Relaxed structures from a DFT study of Rh(C2H5) adsorbed on Al/Rh-terminated RhAl(110)

They can include metastable forms and reference structures, such as a clean host or a free molecule. Learned potentials proposed many of the starting structures, and made any amorphous part.

A slab (Al32C2H5Rh33), relaxed in rev-vdW-DF2 with the first 32 atoms held:
72
Lattice="10.3569 0 0 -3.4523 9.7646 0 0 0 25" pbc="T T F"
Rh 0.863 1.221 6
Al 3.452 1.221 6
Rh 6.042 1.221 6
Al 8.631 1.221 6
Al 0 3.662 6
Rh 2.589 3.662 6
Al 5.178 3.662 6
Rh 7.768 3.662 6
Rh -0.863 6.103 6
Al 1.726 6.103 6
Rh 4.315 6.103 6
Al 6.905 6.103 6
Al -1.726 8.544 6
Rh 0.863 8.544 6
Al 3.452 8.544 6
Rh 6.042 8.544 6
Al 0 0 8.114
Rh 2.589 0 8.114
Al 5.178 0 8.114
Rh 7.768 0 8.114
Rh -0.863 2.441 8.114
Al 1.726 2.441 8.114
Rh 4.315 2.441 8.114
Al 6.905 2.441 8.114
Al -1.726 4.882 8.114
Rh 0.863 4.882 8.114
Al 3.452 4.882 8.114
Rh 6.042 4.882 8.114
Rh -2.589 7.324 8.114
Al 0 7.324 8.114
Rh 2.589 7.324 8.114
Al 5.179 7.324 8.114
Rh 0.863 1.22 10.186
Rh 6.041 1.22 10.208
Rh 2.609 3.647 10.196
Al 0.014 3.665 10.236
Rh 7.776 3.673 10.178
Rh -0.863 6.103 10.179
Al 1.727 6.089 10.236
Rh 4.315 6.103 10.186
Al 6.904 6.117 10.235
Al -1.74 8.54 10.235
Rh 0.855 8.533 10.18
Rh 6.021 8.558 10.194
Al 3.456 1.221 10.265
Al 8.628 1.22 10.264
Al 5.179 3.659 10.264
Al 3.452 8.548 10.265
Rh -0.807 2.468 12.245
Rh 0.875 4.873 12.245
Rh 6.048 4.947 12.244
Rh 2.583 7.263 12.245
Rh 7.756 7.331 12.245
Rh -0.922 9.738 12.244
Rh 7.758 0.009 12.294
Rh 4.33 2.434 12.295
Al 1.766 2.444 12.446
Al 7.022 2.613 12.369
Al 3.463 4.845 12.445
Al -1.694 4.929 12.447
Al -0.034 7.276 12.444
Al 5.169 7.365 12.448
Al 1.602 9.595 12.379
Al 6.863 9.76 12.447
Rh 6.065 1.213 14.003
C 6.124 1.2 16.022
H 6.345 0.146 16.265
H 5.071 1.43 16.27
H 8.151 1.955 16.274
H 6.898 3.222 16.269
C 7.122 2.191 16.579
H 7.098 2.173 17.686

A slab (Al32C2H5Rh33), relaxed in rev-vdW-DF2 with the first 32 atoms held:
72
Lattice="10.3569 0 0 -3.4523 9.7646 0 0 0 25" pbc="T T F"
Rh 0.863 1.221 6
Al 3.452 1.221 6
Rh 6.042 1.221 6
Al 8.631 1.221 6
Al 0 3.662 6
Rh 2.589 3.662 6
Al 5.178 3.662 6
Rh 7.768 3.662 6
Rh -0.863 6.103 6
Al 1.726 6.103 6
Rh 4.315 6.103 6
Al 6.905 6.103 6
Al -1.726 8.544 6
Rh 0.863 8.544 6
Al 3.452 8.544 6
Rh 6.042 8.544 6
Al 0 0 8.114
Rh 2.589 0 8.114
Al 5.178 0 8.114
Rh 7.768 0 8.114
Rh -0.863 2.441 8.114
Al 1.726 2.441 8.114
Rh 4.315 2.441 8.114
Al 6.905 2.441 8.114
Al -1.726 4.882 8.114
Rh 0.863 4.882 8.114
Al 3.452 4.882 8.114
Rh 6.042 4.882 8.114
Rh -2.589 7.324 8.114
Al 0 7.324 8.114
Rh 2.589 7.324 8.114
Al 5.179 7.324 8.114
Rh 0.863 1.219 10.191
Rh 6.047 1.217 10.185
Rh 2.591 3.66 10.192
Al 5.188 3.666 10.236
Rh 7.774 3.657 10.182
Rh -0.857 6.102 10.182
Rh 4.312 6.105 10.181
Al 6.904 6.09 10.236
Rh 6.041 8.538 10.184
Rh 0.855 8.552 10.2
Al 3.45 1.22 10.258
Al 8.636 1.229 10.272
Al 0 3.66 10.254
Al 1.727 6.104 10.25
Al -1.723 8.546 10.253
Al 3.456 8.55 10.252
Rh 4.363 2.455 12.238
Rh 6.043 4.879 12.248
Rh 7.777 7.269 12.236
Rh -0.87 2.49 12.294
Rh 0.864 4.896 12.257
Rh 2.596 7.328 12.253
Rh -0.837 9.742 12.28
Rh 4.322 9.759 12.273
Al 5.197 0.005 12.43
Al 1.795 2.481 12.415
Al 3.467 4.896 12.431
Al 0.007 7.315 12.43
Al 5.174 7.298 12.439
Al 6.897 9.653 12.37
Al 6.939 2.452 12.461
Al 8.623 4.86 12.457
Rh 0.533 1.392 14.171
H 3.146 1.843 14.946
H 0.825 0.033 15.437
C 2.14 1.808 15.378
H 1.879 2.739 15.901
C 1.72 0.532 16.018
H -0.98 9.5 15.955
H 1.324 0.638 17.036

A slab (Al32C2H5Rh33), relaxed in rev-vdW-DF2 with the first 32 atoms held:
72
Lattice="10.3569 0 0 -3.4523 9.7646 0 0 0 25" pbc="T T F"
Rh 0.863 1.221 6
Al 3.452 1.221 6
Rh 6.042 1.221 6
Al 8.631 1.221 6
Al 0 3.662 6
Rh 2.589 3.662 6
Al 5.178 3.662 6
Rh 7.768 3.662 6
Rh -0.863 6.103 6
Al 1.726 6.103 6
Rh 4.315 6.103 6
Al 6.905 6.103 6
Al -1.726 8.544 6
Rh 0.863 8.544 6
Al 3.452 8.544 6
Rh 6.042 8.544 6
Al 0 0 8.114
Rh 2.589 0 8.114
Al 5.178 0 8.114
Rh 7.768 0 8.114
Rh -0.863 2.441 8.114
Al 1.726 2.441 8.114
Rh 4.315 2.441 8.114
Al 6.905 2.441 8.114
Al -1.726 4.882 8.114
Rh 0.863 4.882 8.114
Al 3.452 4.882 8.114
Rh 6.042 4.882 8.114
Rh -2.589 7.324 8.114
Al 0 7.324 8.114
Rh 2.589 7.324 8.114
Al 5.179 7.324 8.114
Rh 0.871 1.232 10.178
Al 3.466 1.224 10.236
Rh 6.062 1.206 10.195
Al 5.179 3.648 10.236
Al -0.001 3.676 10.236
Rh 2.589 3.662 10.179
Rh 7.768 3.662 10.186
Rh -0.883 6.117 10.195
Al 1.713 6.099 10.236
Rh 4.308 6.092 10.18
Rh 0.864 8.544 10.186
Rh 6.041 8.543 10.208
Al 8.632 1.218 10.264
Al 6.904 6.107 10.265
Al -1.729 8.544 10.264
Al 3.456 8.545 10.265
Rh 2.647 0.027 12.244
Rh 4.327 2.433 12.245
Rh -0.857 2.504 12.244
Rh 6.036 4.819 12.245
Rh 0.851 4.89 12.245
Rh 2.533 7.297 12.245
Rh 7.757 7.334 12.295
Rh 4.328 9.759 12.295
Al 5.219 0.004 12.447
Al 0.121 0.169 12.369
Al 6.915 2.402 12.446
Al 1.759 2.488 12.447
Al 3.419 4.835 12.444
Al -1.736 4.922 12.447
Al 5.058 7.151 12.379
Al -0.04 7.32 12.446
Rh 6.042 8.553 14.003
C 6.051 8.58 16.022
H 9.847 0.95 16.279
H 6.482 7.591 16.266
H 4.974 8.589 16.269
H -2.475 9.733 16.271
C 6.828 9.751 16.582
H 6.815 9.722 17.689

A slab (Al32C2H5Rh33), relaxed in rev-vdW-DF2 with the first 32 atoms held:
72
Lattice="10.3569 0 0 -3.4523 9.7646 0 0 0 25" pbc="T T F"
Rh 0.863 1.221 6
Al 3.452 1.221 6
Rh 6.042 1.221 6
Al 8.631 1.221 6
Al 0 3.662 6
Rh 2.589 3.662 6
Al 5.178 3.662 6
Rh 7.768 3.662 6
Rh -0.863 6.103 6
Al 1.726 6.103 6
Rh 4.315 6.103 6
Al 6.905 6.103 6
Al -1.726 8.544 6
Rh 0.863 8.544 6
Al 3.452 8.544 6
Rh 6.042 8.544 6
Al 0 0 8.114
Rh 2.589 0 8.114
Al 5.178 0 8.114
Rh 7.768 0 8.114
Rh -0.863 2.441 8.114
Al 1.726 2.441 8.114
Rh 4.315 2.441 8.114
Al 6.905 2.441 8.114
Al -1.726 4.882 8.114
Rh 0.863 4.882 8.114
Al 3.452 4.882 8.114
Rh 6.042 4.882 8.114
Rh -2.589 7.324 8.114
Al 0 7.324 8.114
Rh 2.589 7.324 8.114
Al 5.179 7.324 8.114
Rh 0.859 1.223 10.204
Rh 6.037 1.222 10.184
Rh 2.59 3.669 10.187
Al 5.182 3.663 10.242
Rh 7.775 3.656 10.191
Rh -0.866 6.107 10.184
Al 1.727 6.117 10.232
Rh 4.32 6.1 10.18
Al 6.905 6.099 10.242
Al 3.439 8.539 10.232
Rh 6.035 8.541 10.187
Rh 0.853 8.552 10.18
Al 3.448 1.216 10.267
Al 8.63 1.226 10.263
Al -0.005 3.661 10.263
Al -1.723 8.55 10.267
Rh 6.05 4.876 12.249
Rh 0.862 4.952 12.241
Rh 2.58 7.33 12.243
Rh 4.249 9.743 12.241
Rh 2.576 0.01 12.295
Rh 9.488 2.445 12.281
Rh 4.345 2.459 12.255
Rh 7.761 7.289 12.255
Al 6.918 2.44 12.419
Al 1.806 2.606 12.409
Al -1.72 4.869 12.419
Al 3.474 4.922 12.44
Al 5.149 7.29 12.44
Al 6.776 9.634 12.408
Al -0.004 7.382 12.451
Al 1.67 9.749 12.451
Rh 0.998 1.125 14.062
H -0.262 1.992 15.188
C 1.43 0.824 16.036
C 0.208 1.665 16.219
H 2.394 1.271 16.3
H -2.096 9.529 16.298
H 9.724 1.143 16.692
H 0.394 2.636 16.696

A slab (Al32C2H5Rh33), relaxed in rev-vdW-DF2 with the first 32 atoms held:
72
Lattice="10.3569 0 0 -3.4523 9.7646 0 0 0 25" pbc="T T F"
Rh 0.863 1.221 6
Al 3.452 1.221 6
Rh 6.042 1.221 6
Al 8.631 1.221 6
Al 0 3.662 6
Rh 2.589 3.662 6
Al 5.178 3.662 6
Rh 7.768 3.662 6
Rh -0.863 6.103 6
Al 1.726 6.103 6
Rh 4.315 6.103 6
Al 6.905 6.103 6
Al -1.726 8.544 6
Rh 0.863 8.544 6
Al 3.452 8.544 6
Rh 6.042 8.544 6
Al 0 0 8.114
Rh 2.589 0 8.114
Al 5.178 0 8.114
Rh 7.768 0 8.114
Rh -0.863 2.441 8.114
Al 1.726 2.441 8.114
Rh 4.315 2.441 8.114
Al 6.905 2.441 8.114
Al -1.726 4.882 8.114
Rh 0.863 4.882 8.114
Al 3.452 4.882 8.114
Rh 6.042 4.882 8.114
Rh -2.589 7.324 8.114
Al 0 7.324 8.114
Rh 2.589 7.324 8.114
Al 5.179 7.324 8.114
Rh 0.855 1.209 10.178
Rh 6.022 1.235 10.194
Al 8.617 1.217 10.235
Rh 2.59 3.662 10.208
Rh 7.767 3.662 10.186
Rh -0.843 6.089 10.195
Rh 4.323 6.114 10.18
Al 6.918 6.107 10.236
Al -1.725 8.53 10.236
Rh 0.863 8.544 10.186
Rh 6.042 8.544 10.179
Al 3.452 8.558 10.235
Al 3.452 1.224 10.264
Al 0.003 3.662 10.264
Al 5.175 3.661 10.265
Al 1.727 6.099 10.265
Rh 7.757 0.008 12.245
Rh 9.436 2.414 12.244
Rh 6.098 4.909 12.245
Rh -2.577 7.316 12.245
Rh 2.595 7.387 12.244
Rh -0.87 9.702 12.245
Rh 4.303 2.447 12.295
Rh 0.874 4.872 12.295
Al 5.168 0.04 12.447
Al 1.605 2.273 12.369
Al 6.863 2.437 12.448
Al -1.687 4.885 12.445
Al 3.572 5.055 12.379
Al 0.01 7.285 12.446
Al 5.212 7.371 12.444
Al 6.872 9.718 12.447
Rh 2.598 3.648 14.003
C 2.614 3.611 16.023
H 2.455 1.456 16.285
H 0.889 2.305 16.272
H 3.688 3.694 16.267
H 2.101 4.56 16.265
C 1.94 2.379 16.585
H 1.948 2.413 17.691
